Relaxed structures: amorphous Hf29In26Sn24Ga21 oxide

A learned potential made each cell by melting and quenching, and DFT then relaxed it at 0 K.

A cell of the glass, with its volume free (Ga7Hf10In9O62Sn9), relaxed in r2SCAN+rVV10:
97
Lattice="10.6472 0 0 0 10.6472 0 0 0 10.6472" pbc="T T T"
In 3.825 7.129 0.045
O 1.701 7.015 0.051
Hf 9.928 2.219 0.183
O 8.238 6.993 0.213
O 2.801 4.243 0.328
O 6.048 3.786 0.398
Hf 5.658 10.492 0.667
O 3.761 0.691 0.845
In 4.304 2.778 0.786
Sn 8.773 8.901 0.876
O 9.36 0.299 1.045
Hf 6.992 5.495 1.207
O 1.07 1.597 1.256
O 1.8 9.347 1.418
O 9.218 2.831 2.011
O 0.542 5.471 1.996
Sn 1.084 7.438 1.969
O 6.572 1.042 2.097
O 3.483 6.658 2.075
O 9.877 8.032 2.3
O 5.068 9.522 2.345
In 2.396 4.629 2.381
O 6.525 7.189 2.455
O 7.856 9.516 2.627
Sn 8.553 0.953 2.749
O 3.563 2.926 2.716
O 8.446 5.696 2.68
O 5.576 4.794 2.984
In 3.145 9.483 3.045
Ga 1.039 1.563 3.125
Sn 9.799 4.4 3.257
Ga 4.989 6.555 3.265
O 0.936 3.352 3.629
Hf 8.209 7.686 3.689
O 1.864 7.945 3.773
Hf 6.057 10.517 3.913
O 2.18 0.43 3.979
O 10.162 0.935 4.033
Sn 4.58 3.581 4.359
O 2.945 5.146 4.402
O 7.686 0.951 4.578
O 8.581 3.541 4.64
O 5.11 1.635 4.701
O 10.627 5.426 4.788
O 4.374 9.87 4.783
O 7.001 8.99 4.865
O 4.593 7.18 4.952
O 9.858 8.266 5.001
O 7.635 6.514 5.265
Ga 2.749 7.155 5.261
Hf 3.401 0.779 5.605
O 3.029 2.811 5.583
Sn 1.511 4.21 5.634
Hf 8.958 1.905 5.838
O 5.405 4.599 5.893
In 0.438 9.761 5.978
In 7.516 4.61 6.149
Sn 10.309 6.773 6.271
In 6.268 7.746 6.275
O 2.466 8.787 6.26
O 0.094 2.883 6.385
O 1.649 6.176 6.464
O 1.665 0.664 6.753
O 9.541 0.305 6.988
O 7.744 2.7 7.208
O 9.214 5.426 7.213
O 4.334 0.122 7.393
O 0.006 8.326 7.525
O 2.081 3.919 7.802
In 4.648 5.062 7.797
O 4.968 7.957 7.844
Ga 3.476 9.11 7.792
Hf 1.072 2.117 8.049
O 7.631 7.743 8.171
O 6.793 5.065 8.25
O 5.046 3.14 8.35
Ga 4.415 1.465 8.621
O 3.28 6.081 8.884
In 9.021 10.404 8.889
Sn 8.573 6.056 9.039
Hf 6.974 3.118 9.238
O 10.635 6.221 9.173
Ga 0.752 7.995 9.226
O 2.219 9.269 9.187
O 2.703 1.593 9.267
Ga 6.251 8.053 9.413
O 0.281 0.806 9.501
Hf 1.614 4.999 9.506
O 8.428 1.705 9.593
O 0.328 3.404 9.608
O 5.762 1.349 9.893
O 10.08 8.996 10.04
O 4.766 8.977 10.236
O 7.32 9.606 10.215
O 8.333 4.413 10.282
O 5.794 6.5 10.443
Sn 1.956 0.171 10.637

A cell of the glass, with its volume free (Ga8Hf11In10O65Sn8), relaxed in r2SCAN+rVV10:
102
Lattice="10.9964 0 0 0 10.9964 0 0 0 10.9964" pbc="T T T"
O 3.039 9.202 0.009
In 4.804 7.779 0.103
O 9.534 5.669 0.229
O 7.845 10.709 0.2
O 10.531 1.037 0.552
O 6.287 6.394 0.576
O 8.541 8.015 0.745
Sn 5.529 4.567 0.82
O 5.299 2.488 1.033
O 1.52 6.381 0.988
Ga 1.837 8.246 1.246
O 5.58 9.402 1.168
Ga 0.131 5.233 1.422
O 7.692 1.749 1.712
O 1.767 2.382 1.739
O 3.809 0.425 1.75
Sn 8.126 6.252 1.775
Hf 7.477 9.36 1.783
O 3.681 7.552 1.986
Hf 9.532 1.067 2.208
O 4.103 4.425 2.346
O 7.078 4.589 2.264
Hf 3.711 2.305 2.413
O 1.946 9.443 2.632
O 10.012 6.143 2.674
In 4.134 9.609 2.725
O 8.958 10.251 2.901
O 9.833 2.961 3.048
O 1.079 4.612 3.114
O 7.324 7.574 3.079
In 6.683 2.756 3.245
In 3.292 6.09 3.412
O 0.108 0.765 3.551
Sn 0.806 2.657 3.635
O 6.439 9.87 3.649
O 4.986 1.89 3.973
O 2.657 2.366 4.219
Ga 0.095 5.763 4.228
In 1.039 10.107 4.292
O 8.111 1.395 4.387
O 1.591 6.959 4.42
Ga 7.933 10.594 4.49
O 5.063 6.276 4.671
O 4.365 8.868 4.653
Hf 6.291 8.028 4.817
O 7.094 3.918 4.973
Hf 8.98 3.105 5.086
O 9.516 5.133 5.107
O 0.078 8.84 5.528
Ga 3.861 1.994 5.648
O 0.008 2.852 5.551
O 8.093 9.233 5.69
O 2.395 10.685 5.749
Ga 5.782 4.962 5.781
O 0.945 5.294 6.162
O 7.266 6.504 6.214
O 4.569 3.601 6.355
O 4.866 0.539 6.534
Hf 1.066 7.267 6.521
Hf 3.915 9.592 6.532
O 10.012 0.337 6.695
O 5.686 8.527 6.815
O 2.419 2.175 6.956
O 8.497 2.952 7.01
Sn 9.027 5.668 6.97
O 10.048 7.311 7.041
Hf 9.705 9.365 6.993
O 2.746 8.058 7.15
Hf 0.911 3.606 7.257
O 5.391 5.522 7.688
In 1.604 0.452 7.769
Ga 5.826 0.906 8.025
O 7.585 0.206 8.126
Sn 9.245 1.49 8.095
Sn 6.441 7.146 8.077
O 0.575 9.625 8.122
O 10.215 4.514 8.177
Sn 4.361 3.953 8.409
O 2.409 4.378 8.385
O 3.303 10.201 8.496
O 0.194 1.999 8.633
O 8.084 6.093 8.74
O 5.656 2.526 8.835
O 0.88 6.915 8.809
O 8.868 8.933 8.851
Hf 2.066 8.606 9.23
O 6.196 8.452 9.531
O 3.488 7.113 9.635
Ga 7.401 9.888 9.591
O 5.719 0.23 9.839
O 8.664 2.195 9.842
In 8.834 4.322 9.809
O 2.431 1.338 9.891
In 2.135 5.562 10.099
In 9.959 7.631 10.133
O 4.093 4.513 10.368
O 7.017 3.828 10.649
In 3.841 0.055 10.676
Hf 6.888 1.758 10.847
O 0.622 8.653 10.824
Sn 0.951 2.152 10.856
O 0.595 4.107 10.89

A cell of the glass, with its volume free (Ga7Hf10In9O62Sn9), relaxed in r2SCAN+rVV10:
97
Lattice="10.7293 0 0 0 10.7293 0 0 0 10.7293" pbc="T T T"
O 5.316 8.282 0.106
O 4.054 0.198 0.22
Hf 3.687 3.958 0.206
O 6.547 10.613 0.396
O 9.951 5.971 0.451
O 2.586 7.681 0.484
O 4.714 5.658 0.746
O 0.014 8.484 0.664
O 2.222 2.532 0.978
Ga 9.173 4.4 1.248
Ga 6.694 2.615 1.297
O 2.129 5.078 1.352
O 4.862 2.691 1.493
O 8.326 9.115 1.505
In 0.45 10.309 1.505
O 7.311 4.337 1.615
Sn 6.313 8.96 1.816
Hf 3.445 1.207 1.942
O 10.252 2.888 1.89
O 7.088 7.006 1.968
In 9.341 7.348 1.992
In 3.45 6.696 2.144
O 2.277 10.355 2.447
Sn 1.259 3.658 2.51
O 7.531 1.697 2.681
O 9.604 5.366 2.884
O 4.724 8.279 2.87
O 9.883 0.17 2.999
O 4.713 0.152 3.137
Sn 6.462 5.508 3.122
Ga 9.325 1.902 3.267
O 2.71 2.723 3.506
O 4.518 5.326 3.513
O 2.273 7.671 3.649
O 7.077 9.802 3.671
O 10.159 8.064 3.81
O 1.478 4.991 4.035
Sn 3.432 9.335 4.027
Hf 6.252 0.936 4.176
O 7.159 3.935 4.294
Sn 8.949 9.553 4.333
O 9.939 2.991 4.596
O 7.618 6.415 4.582
Sn 9.008 4.725 4.732
O 4.997 2.465 4.801
Hf 3.324 4.237 4.887
Sn 0.881 6.807 4.875
O 2.577 0.025 5.094
O 9.868 0.103 5.542
O 7.547 1.55 5.649
O 5.417 10.674 5.787
O 9.974 6.062 5.886
O 4.218 8.423 5.945
Hf 6.348 3.343 6.143
O 2.412 5.921 6.124
O 1.216 8.342 6.143
O 7.956 9.05 6.175
O 4.872 4.696 6.266
In 3.81 1.213 6.364
O 2.757 3.049 6.402
In 0.997 10.442 6.422
In 7.936 6.854 6.583
O 7.746 4.637 6.958
Hf 8.54 0.502 7.138
Sn 5.866 9.245 7.093
Sn 2.859 7.574 7.151
O 5.499 2.182 7.634
O 2.358 0.591 7.712
O 6.424 7.476 7.849
In 3.719 3.993 7.962
O 10.272 10.447 8.005
O 8.709 2.141 8.191
O 7.019 10.592 8.312
O 4.586 9.961 8.529
O 1.997 8.684 8.619
O 3.994 7.229 8.777
O 0.025 7.069 8.897
In 7.474 3.848 9.01
O 0.78 2.54 9.256
O 5.296 4.548 9.29
Ga 2.082 1.345 9.381
Hf 0.152 9.16 9.408
Hf 5.455 0.896 9.498
O 3.739 2.315 9.511
O 2.565 4.855 9.469
O 8.777 8.651 9.488
O 7.569 5.92 9.599
Ga 9.871 2.052 9.684
Ga 9.108 6.831 9.71
Hf 5.599 6.548 9.765
Hf 3.456 9.098 10.081
O 6.723 2.294 10.225
O 9.062 3.573 10.348
O 1.617 10.444 10.332
In 1.306 6.234 10.378
O 9.734 0.375 10.595
Ga 8.209 10.04 10.606

A cell of the glass, with its volume free (Ga8Hf11In10O65Sn8), relaxed in r2SCAN+rVV10:
102
Lattice="10.9569 0 0 0 10.9569 0 0 0 10.9569" pbc="T T T"
O 10.859 0.847 0.111
O 9.947 9.159 0.124
O 9.689 3.31 0.542
Hf 7.734 2.881 0.596
O 4.018 3.163 0.552
O 3.443 5.976 0.682
O 7.031 8.392 0.92
O 1.758 7.884 1.002
In 8.477 10.214 1.142
O 1.1 3.333 1.171
Hf 4.916 1.547 1.411
Sn 2.912 9.474 1.447
O 10.941 5.874 1.686
Hf 10.7 1.908 1.835
O 3.439 0.331 1.912
O 8.73 1.222 1.872
O 5.363 5.154 1.898
O 8.088 4.625 2.133
In 2.744 3.802 2.222
O 6.572 2.565 2.274
O 6.285 10.817 2.408
Ga 4.191 6.447 2.54
O 4.376 8.282 2.563
Hf 6.458 8.656 2.787
Ga 9.679 5.145 2.852
In 0.982 7.247 3.015
O 8.582 9.061 2.959
O 1.478 9.332 3.012
O 4.311 2.711 3.095
O 10.151 3.381 3.346
O 2.592 5.773 3.3
Hf 6.558 4.498 3.412
O 6.804 6.797 3.432
O 0.445 0.985 3.472
Sn 7.031 1.099 3.829
O 10.327 6.326 4.146
O 2.067 3.24 4.352
O 5.007 5.632 4.506
O 6.821 2.881 4.742
Hf 1.059 10.279 4.749
O 8.438 0.158 4.823
In 3.854 1.751 4.84
Ga 8.703 9.145 4.803
Sn 0.19 2.724 4.911
O 6.695 8.946 4.864
O 5.522 0.509 5.128
O 7.853 5.087 5.084
In 3.214 4.836 5.259
O 1.484 8.32 5.406
O 2.617 0.282 5.489
Hf 6.538 6.839 5.488
O 10.235 9.733 5.803
O 8.486 7.564 5.929
O 0.271 1.079 6.007
Hf 9.626 5.903 6.045
O 4.417 3.317 6.092
O 0.123 4.33 6.084
O 9.056 2.425 6.362
In 5.905 9.971 6.526
Sn 7.363 3.555 6.622
Sn 9.349 0.477 6.684
O 5.212 7.86 6.653
O 2.61 5.919 6.951
O 6.264 5.411 7.161
O 2.137 3.009 7.44
O 0.046 6.486 7.391
Sn 1.386 8 7.373
In 1.734 0.966 7.519
O 8.728 4.814 7.579
O 7.652 10.861 7.558
O 2.156 9.864 7.685
Hf 1.114 4.646 7.878
O 6.349 2.354 7.959
In 4.476 6.405 7.974
In 4.288 2.798 8.111
O 10.688 0.499 8.494
O 5.352 9.873 8.531
O 3.448 1.001 8.771
O 2.957 7.777 8.918
O 0.117 8.61 8.894
O 7.927 7.853 9.027
Ga 7.062 0.925 9.146
O 4.056 4.608 9.059
In 7.603 5.749 9.071
O 0.077 3.517 9.216
Sn 3.463 9.965 9.228
Ga 10.235 1.943 9.664
O 8.44 2.034 9.737
O 1.358 5.661 9.724
O 5.638 6.685 9.805
Ga 9.624 7.834 9.795
Hf 6.34 8.714 10.054
Ga 0.213 10.166 10.06
O 9.497 6.026 10.195
O 7.454 10.389 10.254
O 6.849 4.35 10.468
Ga 2.379 6.968 10.513
O 1.991 10.176 10.591
O 6.148 1.631 10.775
Sn 4.94 4.884 10.849
Hf 10.935 4.795 10.945
O 4.424 9.275 10.904

A cell of the glass, with its volume free (Ga7Hf10In9O62Sn9), relaxed in r2SCAN+rVV10:
97
Lattice="10.6836 0 0 0 10.6836 0 0 0 10.6836" pbc="T T T"
Ga 1.649 9.452 0.069
O 5.187 0.033 0.313
Hf 5.957 4.433 0.531
O 1.934 4.33 0.712
In 2.693 2.426 0.763
O 4.382 5.609 0.956
O 7.356 5.954 0.986
Hf 6.506 1.472 1.092
O 8.372 8.788 1.146
O 2.909 8.68 1.214
In 9.99 7.269 1.292
Hf 9.505 10.529 1.25
O 4.723 2.729 1.416
O 0.403 9.114 1.643
O 1.269 6.648 1.674
O 5.363 8.045 1.736
O 2.717 0.589 1.869
O 7.141 3.322 1.881
Sn 4.384 9.843 2.004
O 10.524 1.45 2.14
O 7.959 0.758 2.317
O 10.127 4.481 2.312
Sn 7.206 7.672 2.434
Hf 1.316 4.823 2.623
Ga 4.487 6.403 2.631
In 9.008 2.873 2.752
O 5.49 0.689 2.92
O 2.301 2.993 2.907
Sn 1.874 8.281 3.001
O 8.973 6.997 3.081
Sn 1.397 1.178 3.419
O 4.625 4.432 3.424
Sn 4.34 2.425 3.455
O 2.862 6.364 3.58
O 9.356 9.843 3.626
O 6.02 6.492 3.736
O 3.739 8.953 3.729
O 6.732 8.965 3.981
Hf 7.674 0.063 4.204
O 1.322 10.026 4.193
O 8.257 2.078 4.548
O 3.155 1.261 4.596
O 0.7 5.031 4.616
O 0.816 7.607 4.598
Sn 6.123 4.694 4.668
In 9.641 6.147 4.815
O 0.307 1.946 4.88
O 5.672 2.698 4.983
O 8.063 4.796 5.035
Sn 10.423 9.284 5.255
In 5.048 8.758 5.4
Sn 2.161 5.981 5.623
O 6.317 10.649 5.832
O 9.003 -0.001 6.089
Hf 9.523 2.117 6.084
O 2.903 4.234 6.175
O 9.359 7.788 6.16
Ga 2.858 0.7 6.304
O 3.68 7.126 6.42
Ga 5.957 1.652 6.529
O 5.829 5.117 6.588
O 3.574 9.741 6.661
O 9.819 4.011 6.847
O 0.771 9.363 7.064
O 7.403 2.565 7.248
In 7.811 4.669 7.231
O 6.028 8.081 7.237
O 1.566 1.496 7.349
O 4.255 1.686 7.295
O 1.203 6.745 7.286
In 7.5 9.548 7.465
Hf 2.531 8.379 7.833
Hf 2.801 3.311 7.918
Hf 5.081 6.331 8.032
O 8.437 6.417 8.105
Hf 10.152 7.554 8.214
O 9.609 1.783 8.27
In 0.197 0.16 8.438
O 6.391 0.446 8.447
Ga 10.233 3.591 8.636
O 9.208 9.301 8.609
O 3.813 4.826 8.792
O 1.234 3.985 8.895
Sn 4.489 0.516 9.142
Ga 7.765 2.02 9.106
O 3.701 7.359 9.154
O 2.878 10.002 9.222
O 8.608 3.945 9.442
O 6.325 5.463 9.382
O 1.121 8.157 9.459
O 3.336 2.069 9.587
Ga 8.164 5.805 9.923
O 6.242 2.687 10.071
O 9.86 6.544 10.091
In 2.678 5.926 10.333
O 0.389 0.142 10.465
O 8.231 0.987 10.617

A cell of the glass, with its volume free (Ga8Hf10In10O65Sn9), relaxed in r2SCAN+rVV10:
102
Lattice="10.9028 0 0 0 10.9028 0 0 0 10.9028" pbc="T T T"
Hf 1.068 5.755 0.31
O 2.454 9.923 0.259
Ga 10.58 2.573 0.524
Sn 8.434 6.781 0.474
O 5.377 9.812 0.518
In 2.978 2.712 0.773
O 2.847 6.649 0.889
O 1.165 1.526 0.957
Hf 6.572 4.172 0.959
O 4.554 4.036 1.058
Hf 3.697 8.572 1.131
O 8.536 4.903 1.159
O 10.278 10.208 1.581
O 7.836 10.902 1.639
O 1.817 4.195 1.691
In 1.423 10.645 2.047
O 9.653 2.697 2.097
O 0.158 6.115 2.15
Ga 5.967 10.426 2.149
O 6.109 5.788 2.278
In 3.979 5.61 2.403
O 8.426 7.335 2.397
O 2.073 8.663 2.59
O 4.096 10.208 2.551
O 6.765 3.082 2.654
Sn 8.872 9.257 2.723
O 3.212 1.947 2.819
O 4.487 7.667 2.94
In 9.482 4.759 2.975
In 8.218 1.568 3.062
O 6.834 9.057 3.165
O 6.183 0.699 3.589
Sn 5.115 2.399 3.592
Sn 2.056 3.64 3.674
Hf 6.513 7.021 3.749
Hf 0.948 7.172 3.676
O 10.513 8.684 3.682
O 4.097 4.049 3.969
O 2.348 5.668 4.036
O 0.063 3.88 4.15
O 8.052 5.539 4.343
Hf 3.562 9.285 4.267
O 8.723 10.498 4.358
O 1.698 10.557 4.396
O 8.748 2.299 4.949
Ga 7.008 9.771 5.03
O 5.135 6.142 5.222
O 10.661 6.568 5.162
O 2.36 7.903 5.163
O 5.361 8.775 5.161
In 10.635 9.857 5.29
O 1.731 2.616 5.372
O 5.934 2.683 5.416
O 7.745 7.937 5.448
Ga 3.231 6.338 5.734
O 3.975 10.843 5.681
Hf 10.502 2.874 5.847
Hf 8.941 6.245 6.03
O 0.066 0.842 6.11
Sn 2.233 0.815 6.062
Ga 7.513 1.834 6.26
O 6.765 0.104 6.364
In 5.292 4.331 6.457
O 9.466 4.345 6.655
O 3.125 4.736 6.744
In 5.857 7.552 6.798
O 7.05 5.657 7.03
Ga 5.121 0.749 7.126
O 3.624 1.974 7.203
O 10.38 9.105 7.193
O 3.834 7.27 7.375
O 8.98 1.663 7.596
O 6.345 2.237 7.787
O 0.595 3.264 7.825
O 1.687 0.071 7.913
In 10.471 0.248 8.12
O 9.855 6.319 8.074
Hf 2.559 3.426 8.212
O 6.946 8.083 8.396
Ga 10.064 4.427 8.552
O 5.053 4.929 8.614
O 4.823 10.48 8.594
Ga 6.91 5.264 8.818
Sn 10.792 7.911 8.822
O 8.309 4.017 9.117
Sn 7.738 2.026 9.244
Sn 3.61 6.433 9.171
O 1.618 7.135 9.436
In 3.004 0.032 9.494
O 7.536 10.884 9.526
O 3.021 2.091 9.743
O 2.538 4.799 9.729
Sn 6.176 9.311 9.673
O 10.523 9.721 9.691
O 9.598 1.461 10.224
O 4.521 7.906 10.164
O 10.875 4.149 10.394
O 6.815 5.957 10.503
O 10.293 6.985 10.651
O 6.679 2.521 10.796
O 7.977 8.691 10.886
Hf 9.048 10.451 10.866
